Relaxed structures from a DFT study of these cases:
- H2O adsorbed on a full inhibitor layer of trimethoxy(propyl)silane (bound by Si(nPr)(OMe)3 + H* → SiC5H13O2* + CH4O; 1.6 per nm²) on amorphous Ta2O5 with 4.7 OH per nm²
- the reaction C5H13O3Si* + H2O → C5H14O3Si + OH* at a full inhibitor layer of trimethoxy(propyl)silane (bound by Si(nPr)(OMe)3 + H* → SiC5H13O2* + CH4O; 1.6 per nm²) on amorphous Ta2O5 with 4.7 OH per nm²
- the reaction C5H13O2Si* + H2O → C5H14O3Si + H* at a full inhibitor layer of trimethoxy(propyl)silane (bound by Si(nPr)(OMe)3 + H* → SiC5H13O2* + CH4O; 1.6 per nm²) on amorphous Ta2O5 with 4.7 OH per nm²

They can include metastable forms and reference structures, such as a clean host or a free molecule. Learned potentials proposed many of the starting structures, and made any amorphous part.

A slab (C10H38O71Si2Ta24), relaxed in r2SCAN+rVV10 with the first 49 atoms held:
145
Lattice="11.1278 0 0 -0.443 11.4116 0 0 0 32.5" pbc="T T F"
H 3.724 9.519 6
H 2.882 7.387 6.176
O 2.842 9.295 6.318
O 2.924 6.495 6.567
H 0.595 9.244 6.573
H 1.854 0.684 7.546
O 0.745 9.534 7.479
H 6.773 5.905 7.679
O 9.882 7.999 7.74
O 7.698 6.181 7.752
O 4.599 10.291 7.785
O 2.536 0.328 8.125
O 4.84 5.154 8.054
Ta 2.679 9.712 8.248
Ta 3.183 6.081 8.387
O 7.596 0.341 8.471
O 9.711 10.951 8.577
H 5.228 4.593 8.747
O 1.61 5.16 8.701
O 10.525 2.332 8.774
O 10.202 5.142 8.752
Ta 9.133 6.652 8.841
O 3.209 7.957 8.753
Ta 5.841 0.005 9.033
O 1.934 2.64 8.963
Ta 10.502 9.309 9.037
O 4.866 1.625 9.154
Ta 9.224 1.087 9.33
Ta 0.371 3.85 9.551
O 7.918 2.576 9.663
O 1.227 9.525 9.707
Ta 3.028 1.444 9.814
O 8.508 8.423 9.819
O 3.427 10.754 9.916
O -0.254 7.551 10.129
O 3.652 5.793 10.381
O 8.093 5.995 10.474
O 5.946 4.169 10.618
O 5.814 10.594 10.649
Ta 7.89 4.029 10.814
O 9.86 3.814 10.904
O 9.649 0.663 11.041
O 5.704 8.032 10.97
O 10.435 9.963 11.014
O 1.763 1.004 11.234
O 3.557 2.826 11.165
O 1.224 3.877 11.188
Ta 7.494 7.897 11.373
O 2.809 8.551 11.393
Ta 4.323 4.599 11.551
Ta 0.81 8.433 11.557
Ta 4.372 9.519 11.603
Ta 0.237 0.005 12.206
O 1.265 6.808 12.528
O 7.716 9.405 12.453
O 3.774 11.202 12.512
O -0.064 2.035 12.556
O 7.981 3.501 12.58
Ta 1.918 2.733 12.713
O 10.231 8.109 12.719
O 1.014 9.993 12.702
O 5.381 5.432 12.924
Ta 9.991 3.58 13.01
O 2.906 4.639 12.968
O 9.921 5.431 12.976
O 7.682 6.83 13.007
O 4.792 8.992 13.359
O 1.618 0.878 13.748
O 3.541 2.312 13.678
O 9.741 11.092 13.692
O 0.758 3.931 13.815
Ta 3.475 0.398 14.072
Ta 1.741 5.809 14.096
Ta 9.618 7.025 14.055
Ta 8.207 10.184 14.144
O 6.784 11.402 14.126
Ta 6.481 5.927 14.356
O 2.948 7.206 14.544
O 9.394 3.185 14.763
O 0.068 6.537 14.99
O 8.66 8.498 14.957
O 2.908 10.102 15.036
O 8.334 5.751 15.163
Ta 4.056 8.598 15.164
O 5.624 7.227 15.255
O 4.849 0.845 15.395
O 6.375 4.372 15.45
O 2.242 4.998 15.817
H 0.963 2.388 15.862
O 5.601 9.79 15.926
Ta 6.599 0.452 15.954
O 7.434 2.119 16.061
Ta 8.159 3.898 16.054
O 8.07 10.849 16.115
H 10.463 5.408 16.164
H 2.547 1.83 16.356
H 10.951 0.267 16.496
H 6.074 9.28 16.617
C 1.641 2.339 16.721
O 9.958 4.855 16.803
H 8.348 10.336 16.879
H 0.946 10.983 16.891
H 5.027 3.155 16.993
Si 2.154 4.071 17.134
O 3.757 8.185 17.062
H 7.674 7.214 17.196
C 0.549 0.139 17.302
H 10.635 4.556 17.47
O 6.43 0.312 17.846
C 0.997 1.499 17.826
H 3.134 10.995 17.833
H 6.385 6.244 17.939
C 4.564 3.183 17.981
O 8.034 3.817 17.975
O 3.516 4.143 18.032
H 1.716 6.634 18.033
O 0.971 4.678 18.137
C 7.011 7.134 18.057
O 6.226 8.33 18.136
H -0.356 10.947 18.089
H 0.133 2.033 18.236
H 4.201 2.183 18.235
H 7.527 3.074 18.32
Si 4.599 8.332 18.441
H 5.588 11.011 18.385
C 1.038 6.02 18.633
H 0.037 6.453 18.59
H 1.693 1.378 18.664
H 5.312 3.476 18.721
C 3.187 10.579 18.842
H 7.607 7.029 18.965
H 2.32 9.929 18.997
O 4.413 9.869 19.022
H 4.054 6.098 19.286
H 3.159 11.387 19.573
H 1.378 6 19.668
C 4.129 7.098 19.727
H 3.11 7.355 20.042
H 6.051 6.792 20.672
C 5.038 7.082 20.962
H 5.118 8.092 21.377
H 4.455 5.109 21.64
C 4.528 6.125 22.033
H 3.532 6.418 22.374
H 5.188 6.105 22.903

A slab (C10H38O71Si2Ta24), relaxed in r2SCAN+rVV10 with the first 49 atoms held:
145
Lattice="11.1278 0 0 -0.443 11.4116 0 0 0 32.5" pbc="T T F"
H 3.724 9.519 6
H 2.882 7.387 6.176
O 2.842 9.295 6.318
O 2.924 6.495 6.567
H 0.595 9.244 6.573
H 1.854 0.684 7.546
O 0.745 9.534 7.479
H 6.773 5.905 7.679
O 9.882 7.999 7.74
O 7.698 6.181 7.752
O 4.599 10.291 7.785
O 2.536 0.328 8.125
O 4.84 5.154 8.054
Ta 2.679 9.712 8.248
Ta 3.183 6.081 8.387
O 7.596 0.341 8.471
O 9.711 10.951 8.577
H 5.228 4.593 8.747
O 1.61 5.16 8.701
O 10.525 2.332 8.774
O 10.202 5.142 8.752
Ta 9.133 6.652 8.841
O 3.209 7.957 8.753
Ta 5.841 0.005 9.033
O 1.934 2.64 8.963
Ta 10.502 9.309 9.037
O 4.866 1.625 9.154
Ta 9.224 1.087 9.33
Ta 0.371 3.85 9.551
O 7.918 2.576 9.663
O 1.227 9.525 9.707
Ta 3.028 1.444 9.814
O 8.508 8.423 9.819
O 3.427 10.754 9.916
O -0.254 7.551 10.129
O 3.652 5.793 10.381
O 8.093 5.995 10.474
O 5.946 4.169 10.618
O 5.814 10.594 10.649
Ta 7.89 4.029 10.814
O 9.86 3.814 10.904
O 9.649 0.663 11.041
O 5.704 8.032 10.97
O 10.435 9.963 11.014
O 1.763 1.004 11.234
O 3.557 2.826 11.165
O 1.224 3.877 11.188
Ta 7.494 7.897 11.373
O 2.809 8.551 11.393
Ta 4.321 4.598 11.548
Ta 0.81 8.432 11.56
Ta 4.371 9.517 11.598
Ta 0.24 0.004 12.203
O 7.707 9.403 12.463
O 3.779 11.197 12.519
O -0.065 2.032 12.564
O 7.979 3.504 12.581
O 1.274 6.818 12.55
Ta 1.918 2.733 12.72
O 10.231 8.108 12.715
O 1.018 9.995 12.7
O 5.378 5.444 12.908
Ta 9.987 3.581 13.013
O 2.909 4.639 12.977
O 9.924 5.43 12.974
O 7.687 6.83 13.002
O 4.793 8.973 13.349
O 3.545 2.316 13.689
O 9.753 11.076 13.69
O 1.627 0.883 13.757
O 0.754 3.932 13.81
O 7.28 0.048 14.131
Ta 3.491 0.401 14.081
Ta 1.746 5.803 14.112
Ta 9.618 7.026 14.053
Ta 8.212 10.188 14.149
Ta 6.489 5.915 14.338
O 2.953 7.189 14.598
O 9.387 3.203 14.772
O 0.063 6.534 14.996
O 8.671 8.498 14.962
O 2.936 10.098 15.041
O 8.33 5.752 15.152
Ta 4.084 8.595 15.159
O 5.628 7.192 15.26
O 4.896 0.84 15.371
O 6.387 4.337 15.401
O 2.192 4.951 15.834
O 5.693 9.762 15.831
H 0.391 0.052 15.953
Ta 6.632 0.447 15.964
H 0.48 2.577 15.973
O 7.454 2.118 16.145
Ta 8.149 3.908 16.066
O 8.112 10.858 16.124
H 10.438 5.448 16.184
H 2.585 1.234 16.472
H 4.426 3.253 16.476
H 6.133 9.267 16.554
O 9.912 4.919 16.827
C 0.842 0.035 16.947
H 8.362 10.312 16.874
C 0.946 2.567 16.963
H 0.962 10.515 17.045
H 7.848 7.356 17.083
O 3.854 8.235 17.071
C 1.722 1.261 17.155
Si 1.902 4.15 17.209
C 4.439 3.328 17.566
H 10.515 4.768 17.596
H 0.031 0.031 17.681
H 0.114 2.568 17.681
O 6.398 0.214 17.835
H 5.295 3.947 17.849
H 1.946 6.857 17.774
H 6.698 6.295 17.924
H 0.182 6.979 17.866
H 4.565 2.329 17.992
O 7.976 3.91 17.992
C 7.241 7.242 17.981
H 3.103 10.718 18.02
O 3.259 3.93 18.085
O 6.353 8.36 18.073
H 2.168 1.245 18.154
O 0.925 5.074 18.19
C 1.061 6.495 18.3
H 7.472 3.179 18.366
Si 4.741 8.257 18.431
H 5.621 10.905 18.401
H 7.888 7.219 18.86
H 4.315 5.913 18.96
C 3.277 10.416 19.055
O 4.52 9.72 19.166
H 1.125 6.756 19.357
H 2.442 9.793 19.389
C 4.351 6.84 19.545
H 3.335 11.301 19.687
H 3.319 6.981 19.888
H 6.296 6.525 20.447
C 5.261 6.668 20.767
H 4.857 4.558 21.038
H 5.252 7.583 21.367
C 4.836 5.481 21.623
H 3.814 5.61 21.988
H 5.49 5.352 22.488

A slab (C10H36O70Si2Ta24), relaxed in r2SCAN+rVV10 with the first 49 atoms held:
142
Lattice="11.1278 0 0 -0.443 11.4116 0 0 0 32.5" pbc="T T F"
H 3.724 9.519 6
H 2.882 7.387 6.176
O 2.842 9.295 6.318
O 2.924 6.495 6.567
H 0.595 9.244 6.573
H 1.854 0.684 7.546
O 0.745 9.534 7.479
H 6.773 5.905 7.679
O 9.882 7.999 7.74
O 7.698 6.181 7.752
O 4.599 10.291 7.785
O 2.536 0.328 8.125
O 4.84 5.154 8.054
Ta 2.679 9.712 8.248
Ta 3.183 6.081 8.387
O 7.596 0.341 8.471
O 9.711 10.951 8.577
H 5.228 4.593 8.747
O 1.61 5.16 8.701
O 10.525 2.332 8.774
O 10.202 5.142 8.752
Ta 9.133 6.652 8.841
O 3.209 7.957 8.753
Ta 5.841 0.005 9.033
O 1.934 2.64 8.963
Ta 10.502 9.309 9.037
O 4.866 1.625 9.154
Ta 9.224 1.087 9.33
Ta 0.371 3.85 9.551
O 7.918 2.576 9.663
O 1.227 9.525 9.707
Ta 3.028 1.444 9.814
O 8.508 8.423 9.819
O 3.427 10.754 9.916
O -0.254 7.551 10.129
O 3.652 5.793 10.381
O 8.093 5.995 10.474
O 5.946 4.169 10.618
O 5.814 10.594 10.649
Ta 7.89 4.029 10.814
O 9.86 3.814 10.904
O 9.649 0.663 11.041
O 5.704 8.032 10.97
O 10.435 9.963 11.014
O 1.763 1.004 11.234
O 3.557 2.826 11.165
O 1.224 3.877 11.188
Ta 7.494 7.897 11.373
O 2.809 8.551 11.393
Ta 4.322 4.609 11.558
Ta 0.804 8.418 11.56
Ta 4.372 9.514 11.599
Ta -0.208 11.4 12.218
O 1.268 6.788 12.481
O 7.692 9.406 12.47
O 3.784 11.196 12.519
O -0.045 2.022 12.556
O 8.006 3.521 12.587
Ta 1.947 2.711 12.708
O 10.214 8.093 12.709
O 1.001 9.98 12.716
O 5.385 5.461 12.912
Ta 10.044 3.605 12.95
O 2.916 4.614 12.966
O 9.964 5.442 12.985
O 7.692 6.828 13.002
O 4.814 8.988 13.35
O 3.565 2.293 13.679
O 9.709 11.091 13.69
O 1.635 0.864 13.751
O 0.768 3.92 13.795
Ta 3.488 0.382 14.083
Ta 1.728 5.812 14.084
Ta 9.64 7.032 14.09
O 7.204 0.007 14.201
Ta 8.176 10.186 14.163
Ta 6.499 5.925 14.346
O 3.009 7.144 14.479
O 9.421 3.172 14.741
O 0.131 6.647 14.946
O 8.661 8.504 14.97
O 2.908 10.064 15.003
O 8.368 5.698 15.141
Ta 4.059 8.564 15.137
O 5.643 7.209 15.267
O 6.336 4.348 15.405
O 4.831 0.812 15.452
H 0.508 2.362 15.781
O 2.15 4.99 15.812
Ta 8.128 3.798 15.922
O 5.6 9.732 15.938
Ta 6.563 0.399 16.052
H 2.151 1.969 16.207
O 8.049 10.833 16.154
O 7.39 2.089 16.279
H 10.893 0.059 16.397
C 1.213 2.377 16.615
H 6.016 9.225 16.663
H 0.958 11.01 16.836
H 8.368 10.326 16.905
H 4.462 3.966 16.992
O 3.67 8.152 17.006
Si 1.642 4.115 17.072
C 0.48 0.044 17.221
H 7.534 7.121 17.304
O 8.857 4.242 17.577
H 1.131 6.752 17.603
C 0.716 1.46 17.735
H 9.834 4.404 17.712
O 0.307 4.834 17.751
H 3.029 10.94 17.808
O 6.335 0.14 17.903
H 4.09 2.511 17.945
C 4.092 3.606 17.957
H 6.224 6.134 17.98
H 10.527 6.664 17.977
H -0.35 10.798 18.006
H 10.911 1.858 18.148
C 6.843 7.022 18.142
O 2.788 4.113 18.243
C 0.371 6.207 18.167
O 6.055 8.212 18.228
Si 4.416 8.245 18.443
H 5.455 10.855 18.437
H 1.434 1.454 18.562
H 4.768 3.938 18.748
C 3.046 10.529 18.821
O 4.247 9.783 19.03
H 2.16 9.906 18.962
H 3.488 6.085 19.075
H 7.411 6.896 19.066
H 0.597 6.251 19.234
H 3.029 11.344 19.544
C 3.769 6.986 19.629
H 2.819 7.399 19.997
H 5.552 6.103 20.477
C 4.658 6.627 20.828
H 5.695 8.522 21.099
H 4.121 5.91 21.457
C 5.074 7.828 21.669
H 4.199 8.386 22.011
H 5.639 7.517 22.549

A slab (C5H24O68SiTa24), relaxed in r2SCAN+rVV10 with the first 49 atoms held:
122
Lattice="11.1278 0 0 -0.443 11.4116 0 0 0 32.5" pbc="T T F"
H 3.724 9.519 6
H 2.882 7.387 6.176
O 2.842 9.295 6.318
O 2.924 6.495 6.567
H 0.595 9.244 6.573
H 1.854 0.684 7.546
O 0.745 9.534 7.479
H 6.773 5.905 7.679
O 9.882 7.999 7.74
O 7.698 6.181 7.752
O 4.599 10.291 7.785
O 2.536 0.328 8.125
O 4.84 5.154 8.054
Ta 2.679 9.712 8.248
Ta 3.183 6.081 8.387
O 7.596 0.341 8.471
O 9.711 10.951 8.577
H 5.228 4.593 8.747
O 1.61 5.16 8.701
O 10.525 2.332 8.774
O 10.202 5.142 8.752
Ta 9.133 6.652 8.841
O 3.209 7.957 8.753
Ta 5.841 0.005 9.033
O 1.934 2.64 8.963
Ta 10.502 9.309 9.037
O 4.866 1.625 9.154
Ta 9.224 1.087 9.33
Ta 0.371 3.85 9.551
O 7.918 2.576 9.663
O 1.227 9.525 9.707
Ta 3.028 1.444 9.814
O 8.508 8.423 9.819
O 3.427 10.754 9.916
O -0.254 7.551 10.129
O 3.652 5.793 10.381
O 8.093 5.995 10.474
O 5.946 4.169 10.618
O 5.814 10.594 10.649
Ta 7.89 4.029 10.814
O 9.86 3.814 10.904
O 9.649 0.663 11.041
O 5.704 8.032 10.97
O 10.435 9.963 11.014
O 1.763 1.004 11.234
O 3.557 2.826 11.165
O 1.224 3.877 11.188
Ta 7.494 7.897 11.373
O 2.809 8.551 11.393
Ta 4.315 4.607 11.549
Ta 0.815 8.398 11.562
Ta 4.367 9.529 11.589
Ta -0.191 11.393 12.21
O 1.273 6.745 12.425
O 7.711 9.397 12.479
O 3.791 11.231 12.5
O -0.048 2.021 12.567
O 7.998 3.507 12.584
Ta 1.935 2.736 12.715
O 1.016 9.978 12.707
O 10.251 8.087 12.763
O 2.897 4.634 12.919
O 5.374 5.497 12.887
Ta 10.03 3.588 12.973
O 9.925 5.434 13
O 7.696 6.835 13.016
O 4.822 9.027 13.341
O 3.564 2.356 13.715
O 9.74 11.074 13.694
O 1.664 0.887 13.755
O 0.757 3.934 13.804
Ta 3.524 0.435 14.071
Ta 1.73 5.83 14.088
Ta 9.645 7.009 14.11
O 7.262 0.027 14.212
Ta 8.21 10.177 14.172
Ta 6.475 5.941 14.323
O 2.86 7.336 14.425
O 9.395 3.179 14.756
O 0.134 6.559 14.979
O 8.668 8.486 14.985
O 2.93 10.159 15.034
Ta 4.026 8.613 15.109
O 8.32 5.703 15.185
O 5.559 7.183 15.24
O 6.289 4.285 15.287
O 4.904 0.854 15.421
H 3.228 4.265 15.596
O 2.576 4.972 15.59
Ta 8.042 3.796 15.893
O 5.648 9.727 15.901
Ta 6.592 0.371 16.054
O 8.1 10.819 16.172
O 7.424 2.073 16.332
H 6.022 9.213 16.643
H 8.373 10.248 16.895
O 3.672 8.189 16.973
H 7.596 7.178 17.28
O 8.569 4.318 17.64
O 6.314 0.088 17.903
H 6.291 6.137 17.874
H 2.544 10.287 18.024
C 6.882 7.031 18.09
O 6.061 8.197 18.199
H 8.671 3.697 18.366
Si 4.422 8.177 18.403
H 5.435 10.804 18.431
H 3.915 5.862 18.77
H 7.427 6.88 19.024
C 2.963 10.343 19.031
O 4.219 9.662 19.098
H 3.135 11.386 19.293
C 3.83 6.746 19.414
H 2.749 6.878 19.556
H 2.258 9.907 19.744
H 5.591 6.395 20.623
C 4.511 6.504 20.766
H 4.166 5.55 21.175
H 4.623 8.572 21.431
C 4.244 7.61 21.78
H 3.171 7.724 21.953
H 4.714 7.389 22.739

A molecule (C5H14O3Si), relaxed in r2SCAN+rVV10:
23
C5H14O3Si
O -0.013 2.195 -0.592
Si 0.116 0.817 0.283
C -1.693 -1.973 -2.317
C -0.745 -0.89 -1.818
C -0.994 -0.518 -0.351
H -1.501 -2.225 -3.362
H -1.585 -2.886 -1.727
H -2.733 -1.649 -2.236
H 0.29 -1.223 -1.934
H -0.849 0.004 -2.441
H -2.033 -0.192 -0.22
H -0.875 -1.408 0.279
C 2.781 1.014 0.445
O 1.633 0.224 0.17
H 2.744 1.431 1.457
H 2.869 1.836 -0.269
H 3.66 0.375 0.361
C -0.143 0.379 2.918
O -0.23 1.275 1.822
H 0.809 -0.161 2.918
H -0.218 0.957 3.839
H -0.959 -0.35 2.897
H -0.332 2.966 -0.122

A slab (C5H24O68SiTa24), relaxed in r2SCAN+rVV10 with the first 49 atoms held:
122
Lattice="11.1278 0 0 -0.443 11.4116 0 0 0 32.5" pbc="T T F"
H 3.724 9.519 6
H 2.882 7.387 6.176
O 2.842 9.295 6.318
O 2.924 6.495 6.567
H 0.595 9.244 6.573
H 1.854 0.684 7.546
O 0.745 9.534 7.479
H 6.773 5.905 7.679
O 9.882 7.999 7.74
O 7.698 6.181 7.752
O 4.599 10.292 7.785
O 2.536 0.328 8.125
O 4.84 5.154 8.054
Ta 2.679 9.712 8.248
Ta 3.183 6.081 8.387
O 7.596 0.341 8.471
O 9.711 10.951 8.577
H 5.228 4.592 8.747
O 1.61 5.16 8.701
O 10.525 2.332 8.774
O 10.202 5.142 8.752
Ta 9.133 6.652 8.841
O 3.209 7.957 8.753
Ta 5.841 0.005 9.033
O 1.934 2.64 8.963
Ta 10.502 9.309 9.037
O 4.866 1.625 9.154
Ta 9.224 1.087 9.33
Ta 0.372 3.85 9.551
O 7.918 2.576 9.663
O 1.227 9.526 9.707
Ta 3.028 1.444 9.814
O 8.508 8.423 9.819
O 3.427 10.754 9.916
O -0.254 7.551 10.129
O 3.652 5.792 10.381
O 8.093 5.994 10.474
O 5.946 4.169 10.618
O 5.814 10.594 10.649
Ta 7.89 4.029 10.814
O 9.86 3.814 10.904
O 9.649 0.663 11.041
O 5.704 8.032 10.97
O 10.435 9.963 11.014
O 1.763 1.004 11.234
O 3.557 2.826 11.165
O 1.224 3.877 11.188
Ta 7.494 7.897 11.373
O 2.809 8.551 11.393
Ta 4.317 4.609 11.552
Ta 0.805 8.414 11.562
Ta 4.37 9.521 11.586
Ta -0.208 11.399 12.217
O 1.25 6.786 12.46
O 7.696 9.398 12.477
O 3.768 11.188 12.512
O -0.04 2.027 12.559
O 8.004 3.515 12.589
Ta 1.955 2.713 12.715
O 10.203 8.089 12.723
O 0.998 9.982 12.719
O 5.37 5.508 12.876
Ta 10.032 3.584 12.977
O 2.912 4.601 12.952
O 9.968 5.422 13.011
O 7.696 6.814 12.998
O 4.856 9.013 13.334
O 3.585 2.278 13.657
O 9.706 11.091 13.689
O 1.633 0.875 13.774
O 0.785 3.907 13.846
Ta 3.481 0.378 14.081
Ta 1.694 5.783 14.07
Ta 9.633 7.022 14.097
Ta 8.185 10.172 14.172
O 6.751 11.381 14.223
Ta 6.489 5.921 14.313
O 2.977 7.212 14.315
O 9.398 3.149 14.75
O 0.12 6.645 14.947
O 8.646 8.487 14.979
O 2.899 10.063 15.002
Ta 4.03 8.541 15.058
O 8.329 5.674 15.168
O 5.621 7.184 15.245
O 6.289 4.263 15.263
O 4.832 0.794 15.452
O 2.341 5.207 15.785
Ta 8.028 3.761 15.876
O 5.542 9.704 15.979
Ta 6.536 0.338 16.068
O 8.042 10.789 16.176
O 7.387 2.04 16.295
H 2.796 5.796 16.397
H 5.952 9.178 16.693
O 3.599 7.965 16.901
H 8.325 10.224 16.9
H 7.496 7.087 17.362
O 8.53 4.274 17.633
H 2.444 10.206 17.714
O 6.3 0.089 17.932
H 6.151 6.064 17.89
C 6.746 6.946 18.141
O 5.942 8.125 18.227
H 8.598 3.654 18.364
Si 4.294 8.118 18.353
H 5.371 10.801 18.407
C 2.827 10.349 18.727
O 4.065 9.655 18.908
H 3.016 11.409 18.891
H 3.841 5.83 18.951
H 7.248 6.777 19.095
C 3.682 6.779 19.478
H 2.088 10 19.452
H 2.591 6.878 19.553
H 5.391 6.669 20.802
C 4.3 6.714 20.882
H 4.241 8.838 21.346
H 3.996 5.78 21.364
C 3.905 7.889 21.768
H 2.818 7.941 21.876
H 4.333 7.792 22.766

A slab (C10H38O71Si2Ta24), relaxed in r2SCAN+rVV10 with the first 49 atoms held:
145
Lattice="11.1278 0 0 -0.443 11.4116 0 0 0 32.5" pbc="T T F"
H 3.724 9.519 6
H 2.882 7.387 6.176
O 2.842 9.295 6.318
O 2.924 6.495 6.567
H 0.595 9.244 6.573
H 1.854 0.684 7.546
O 0.745 9.534 7.479
H 6.773 5.905 7.679
O 9.882 7.999 7.74
O 7.698 6.181 7.752
O 4.599 10.291 7.785
O 2.536 0.328 8.125
O 4.84 5.154 8.054
Ta 2.679 9.712 8.248
Ta 3.183 6.081 8.387
O 7.596 0.341 8.471
O 9.711 10.951 8.577
H 5.228 4.593 8.747
O 1.61 5.16 8.701
O 10.525 2.332 8.774
O 10.202 5.142 8.752
Ta 9.133 6.652 8.841
O 3.209 7.957 8.753
Ta 5.841 0.005 9.033
O 1.934 2.64 8.963
Ta 10.502 9.309 9.037
O 4.866 1.625 9.154
Ta 9.224 1.087 9.33
Ta 0.371 3.85 9.551
O 7.918 2.576 9.663
O 1.227 9.525 9.707
Ta 3.028 1.444 9.814
O 8.508 8.423 9.819
O 3.427 10.754 9.916
O -0.254 7.551 10.129
O 3.652 5.793 10.381
O 8.093 5.995 10.474
O 5.946 4.169 10.618
O 5.814 10.594 10.649
Ta 7.89 4.029 10.814
O 9.86 3.814 10.904
O 9.649 0.663 11.041
O 5.704 8.032 10.97
O 10.435 9.963 11.014
O 1.763 1.004 11.234
O 3.557 2.826 11.165
O 1.224 3.877 11.188
Ta 7.494 7.897 11.373
O 2.809 8.551 11.393
Ta 4.323 4.608 11.557
Ta 0.804 8.416 11.561
Ta 4.372 9.515 11.6
Ta -0.203 11.399 12.211
O 1.273 6.789 12.488
O 7.696 9.4 12.475
O 3.787 11.195 12.532
O -0.043 2.017 12.56
O 8.001 3.512 12.581
Ta 1.95 2.711 12.711
O 10.216 8.089 12.706
O 1.004 9.98 12.715
Ta 10.039 3.598 12.948
O 5.381 5.461 12.914
O 2.915 4.612 12.969
O 9.958 5.436 12.98
O 7.688 6.821 13
O 4.808 8.976 13.349
O 3.577 2.3 13.687
O 9.722 11.086 13.683
O 1.649 0.874 13.76
O 0.763 3.918 13.786
Ta 3.506 0.395 14.099
Ta 1.726 5.806 14.088
Ta 9.638 7.025 14.084
O 7.205 0.002 14.185
Ta 8.194 10.183 14.173
Ta 6.498 5.922 14.346
O 3.005 7.129 14.51
O 9.397 3.177 14.732
O 0.127 6.644 14.941
O 8.66 8.493 14.96
O 2.919 10.068 15.006
O 8.364 5.694 15.14
Ta 4.062 8.563 15.138
O 5.639 7.2 15.273
O 6.331 4.337 15.4
O 4.87 0.799 15.465
H 0.377 2.444 15.729
O 2.094 4.947 15.817
H -0.044 11.354 15.817
Ta 8.117 3.801 15.93
O 5.614 9.722 15.933
Ta 6.611 0.382 16.035
O 8.087 10.846 16.123
O 7.399 2.083 16.314
H 2.481 1.267 16.462
H 6.044 9.205 16.646
C 0.723 2.496 16.763
C 0.335 11.386 16.839
H 4.348 4.286 17.01
O 3.666 8.17 17.011
H 8.414 10.439 16.957
H 0.931 10.486 17.002
C 1.566 1.257 17.074
Si 1.495 4.157 17.095
H 7.615 7.181 17.31
H 10.941 2.445 17.377
H 1.2 6.881 17.509
H 10.598 11.355 17.508
O 8.833 4.285 17.581
H 4.141 2.665 17.702
H 9.784 4.557 17.725
O 0.251 5.034 17.764
H 2.972 10.769 17.822
O 6.463 0.059 17.927
C 4.021 3.736 17.896
H 10.587 6.931 17.852
H 6.342 6.126 17.961
H 1.927 1.304 18.106
C 0.395 6.423 18.089
C 6.914 7.044 18.134
O 2.67 4.047 18.233
O 6.064 8.189 18.199
Si 4.437 8.224 18.435
H 5.452 10.801 18.373
H 4.654 4.005 18.745
O 8.415 10.164 18.696
H 7.564 10.643 18.712
C 3.106 10.518 18.876
H 3.492 6.063 19.058
H 7.472 6.952 19.067
O 4.302 9.757 19.052
H 0.606 6.521 19.156
H 2.229 9.965 19.224
H 9.028 10.73 19.172
H 3.648 0.022 19.458
C 3.77 6.967 19.608
H 2.816 7.376 19.97
H 5.589 6.171 20.46
C 4.65 6.609 20.811
H 3.674 4.718 21.208
H 4.926 7.515 21.359
C 3.956 5.626 21.746
H 3.041 6.061 22.155
H 4.597 5.343 22.583
